Relaxed structures: Mg2NiAg

In Mg2NiAg, one Ag atom in 8 was replaced by Zn or Au. All runs used one cell of 32 atoms, in which the atoms and the lattice relaxed.

Mg2NiAg (P4/mmm), relaxed in r2SCAN (our DFT code) (doubtful: the k-mesh, or the interpolation on it, may be too coarse):
{"group": "P4/mmm", "cell": {"a": 3.046, "c": 6.858}, "sites": [["Ag", "1d", 0.5, 0.5, 0.5], ["Mg", "2g", 0, 0, 0.2206], ["Ni", "1c", 0.5, 0.5, 0]]}

Mg2NiAg (P4/mmm), relaxed in SG4 (VASP) (doubtful: the k-mesh, or the interpolation on it, may be too coarse):
{"group": "P4/mmm", "cell": {"a": 3.037, "c": 6.827}, "sites": [["Ag", "1d", 0.5, 0.5, 0.5], ["Mg", "2g", 0, 0, 0.2223], ["Ni", "1c", 0.5, 0.5, 0]]}

Mg2NiAg (P4/mmm), relaxed in r2SCAN+SOC (our DFT code) (doubtful: the k-mesh, or the interpolation on it, may be too coarse):
{"group": "P4/mmm", "cell": {"a": 3.048, "c": 6.846}, "sites": [["Ag", "1d", 0.5, 0.5, 0.5], ["Mg", "2g", 0, 0, 0.2207], ["Ni", "1c", 0.5, 0.5, 0]]}

Mg2NiAg (P4/mmm), relaxed in HSE06 (our DFT code):
{"group": "P4/mmm", "cell": {"a": 3.06, "c": 6.901}, "sites": [["Ag", "1d", 0.5, 0.5, 0.5], ["Mg", "2g", 0, 0, 0.2181], ["Ni", "1c", 0.5, 0.5, 0]]}

Mg2NiAg (P4/mmm), relaxed in HSE12s (our DFT code):
{"group": "P4/mmm", "cell": {"a": 3.063, "c": 6.895}, "sites": [["Ag", "1d", 0.5, 0.5, 0.5], ["Mg", "2g", 0, 0, 0.2163], ["Ni", "1c", 0.5, 0.5, 0]]}

Zn substituting for Ag in Mg2NiAg (P4/mmm), 1 in 8, relaxed in r2SCAN (our DFT code) (doubtful: the k-mesh, or the interpolation on it, may be too coarse):
{"group": "I4/mmm", "cell": {"a": 8.632, "c": 13.605}, "sites": [["Ag", "2b", 0, 0, 0.5], ["Ag", "4c", 0, 0.5, 0], ["Ag", "8h", 0.248, 0.248, 0], ["Mg", "16n", 0, 0.2494, 0.1397], ["Mg", "16n", 0, 0.2502, 0.3609], ["Ni", "4d", 0, 0.5, 0.25], ["Ni", "4e", 0, 0, 0.2505], ["Ni", "8f", 0.25, 0.25, 0.25], ["Zn", "2a", 0, 0, 0]]}

Zn substituting for Ag in Mg2NiAg (P4/mmm), 1 in 8, relaxed in PBEsol (our DFT code) (doubtful: the k-mesh, or the interpolation on it, may be too coarse):
{"group": "I4/mmm", "cell": {"a": 8.596, "c": 13.554}, "sites": [["Ag", "2b", 0, 0, 0.5], ["Ag", "4c", 0, 0.5, 0], ["Ag", "8h", 0.2482, 0.2482, 0], ["Mg", "16n", 0, 0.2497, 0.1392], ["Mg", "16n", 0, 0.2503, 0.3615], ["Ni", "4d", 0, 0.5, 0.25], ["Ni", "4e", 0, 0, 0.2505], ["Ni", "8f", 0.25, 0.25, 0.25], ["Zn", "2a", 0, 0, 0]]}

Zn substituting for Ag in Mg2NiAg (P4/mmm), 1 in 8, relaxed in SG4 (VASP) (doubtful: the k-mesh, or the interpolation on it, may be too coarse):
{"group": "I4/mmm", "cell": {"a": 8.607, "c": 13.555}, "sites": [["Ag", "2b", 0, 0, 0.5], ["Ag", "4c", 0, 0.5, 0], ["Ag", "8h", 0.2483, 0.2483, 0], ["Mg", "16n", 0, 0.2496, 0.139], ["Mg", "16n", 0, 0.2503, 0.3617], ["Ni", "4d", 0, 0.5, 0.25], ["Ni", "4e", 0, 0, 0.2506], ["Ni", "8f", 0.25, 0.25, 0.25], ["Zn", "2a", 0, 0, 0]]}

Zn substituting for Ag in Mg2NiAg (P4/mmm), 1 in 8, relaxed in r2SCAN+SOC (our DFT code) (doubtful: the k-mesh, or the interpolation on it, may be too coarse):
{"group": "I4/mmm", "cell": {"a": 8.63, "c": 13.605}, "sites": [["Ag", "2b", 0, 0, 0.5], ["Ag", "4c", 0, 0.5, 0], ["Ag", "8h", 0.2479, 0.2479, 0], ["Mg", "16n", 0, 0.2494, 0.1396], ["Mg", "16n", 0, 0.2502, 0.361], ["Ni", "4d", 0, 0.5, 0.25], ["Ni", "4e", 0, 0, 0.2505], ["Ni", "8f", 0.25, 0.25, 0.25], ["Zn", "2a", 0, 0, 0]]}

Zn substituting for Ag in Mg2NiAg (P4/mmm), 1 in 8, relaxed in HSE06 (our DFT code):
{"group": "I4/mmm", "cell": {"a": 8.656, "c": 13.769}, "sites": [["Ag", "2b", 0, 0, 0.5], ["Ag", "4c", 0, 0.5, 0], ["Ag", "8h", 0.2475, 0.2475, 0], ["Mg", "16n", 0, 0.2497, 0.1415], ["Mg", "16n", 0, 0.2502, 0.3596], ["Ni", "4d", 0, 0.5, 0.25], ["Ni", "4e", 0, 0, 0.2507], ["Ni", "8f", 0.25, 0.25, 0.25], ["Zn", "2a", 0, 0, 0]]}

Au substituting for Ag in Mg2NiAg (P4/mmm), 1 in 8, relaxed in r2SCAN (our DFT code) (doubtful: the k-mesh, or the interpolation on it, may be too coarse):
{"group": "I4/mmm", "cell": {"a": 8.73, "c": 13.291}, "sites": [["Ag", "2b", 0, 0, 0.5], ["Ag", "4c", 0, 0.5, 0], ["Ag", "8h", 0.248, 0.248, 0.5], ["Au", "2a", 0, 0, 0], ["Mg", "16n", 0, 0.2482, 0.1374], ["Mg", "16n", 0, 0.2505, 0.3606], ["Ni", "4d", 0, 0.5, 0.25], ["Ni", "4e", 0, 0, 0.2508], ["Ni", "8f", 0.25, 0.25, 0.25]]}

Au substituting for Ag in Mg2NiAg (P4/mmm), 1 in 8, relaxed in PBEsol (our DFT code) (doubtful: the k-mesh, or the interpolation on it, may be too coarse):
{"group": "I4/mmm", "cell": {"a": 8.706, "c": 13.202}, "sites": [["Ag", "2b", 0, 0, 0.5], ["Ag", "4c", 0, 0.5, 0], ["Ag", "8h", 0.2484, 0.2484, 0.5], ["Au", "2a", 0, 0, 0], ["Mg", "16n", 0, 0.2485, 0.1371], ["Mg", "16n", 0, 0.2504, 0.3613], ["Ni", "4d", 0, 0.5, 0.25], ["Ni", "4e", 0, 0, 0.2507], ["Ni", "8f", 0.25, 0.25, 0.25]]}

Au substituting for Ag in Mg2NiAg (P4/mmm), 1 in 8, relaxed in SG4 (VASP) (doubtful: the k-mesh, or the interpolation on it, may be too coarse):
{"group": "I4/mmm", "cell": {"a": 8.718, "c": 13.194}, "sites": [["Ag", "2b", 0, 0, 0.5], ["Ag", "4c", 0, 0.5, 0], ["Ag", "8h", 0.2486, 0.2486, 0.5], ["Au", "2a", 0, 0, 0], ["Mg", "16n", 0, 0.2484, 0.1369], ["Mg", "16n", 0, 0.2504, 0.3615], ["Ni", "4d", 0, 0.5, 0.25], ["Ni", "4e", 0, 0, 0.2506], ["Ni", "8f", 0.25, 0.25, 0.25]]}

Au substituting for Ag in Mg2NiAg (P4/mmm), 1 in 8, relaxed in r2SCAN+SOC (our DFT code) (doubtful: the k-mesh, or the interpolation on it, may be too coarse):
{"group": "I4/mmm", "cell": {"a": 8.725, "c": 13.289}, "sites": [["Ag", "2b", 0, 0, 0.5], ["Ag", "4c", 0, 0.5, 0], ["Ag", "8h", 0.2481, 0.2481, 0.5], ["Au", "2a", 0, 0, 0], ["Mg", "16n", 0, 0.2479, 0.1372], ["Mg", "16n", 0, 0.2505, 0.3606], ["Ni", "4d", 0, 0.5, 0.25], ["Ni", "4e", 0, 0, 0.2507], ["Ni", "8f", 0.25, 0.25, 0.25]]}

Au substituting for Ag in Mg2NiAg (P4/mmm), 1 in 8, relaxed in HSE06 (our DFT code):
{"group": "I4/mmm", "cell": {"a": 8.656, "c": 13.763}, "sites": [["Ag", "2b", 0, 0, 0.5], ["Ag", "4c", 0, 0.5, 0], ["Ag", "8h", 0.2486, 0.2486, 0.5], ["Au", "2a", 0, 0, 0], ["Mg", "16n", 0, 0.2478, 0.1395], ["Mg", "16n", 0, 0.2506, 0.3585], ["Ni", "4d", 0, 0.5, 0.25], ["Ni", "4e", 0, 0, 0.2512], ["Ni", "8f", 0.25, 0.25, 0.25]]}

Au substituting for Ag in Mg2NiAg (P4/mmm), 1 in 8, relaxed in HSE12s (our DFT code):
{"group": "I4/mmm", "cell": {"a": 8.66, "c": 13.755}, "sites": [["Ag", "2b", 0, 0, 0.5], ["Ag", "4c", 0, 0.5, 0], ["Ag", "8h", 0.2485, 0.2485, 0.5], ["Au", "2a", 0, 0, 0], ["Mg", "16n", 0, 0.2477, 0.1401], ["Mg", "16n", 0, 0.2506, 0.3577], ["Ni", "4d", 0, 0.5, 0.25], ["Ni", "4e", 0, 0, 0.2511], ["Ni", "8f", 0.25, 0.25, 0.25]]}
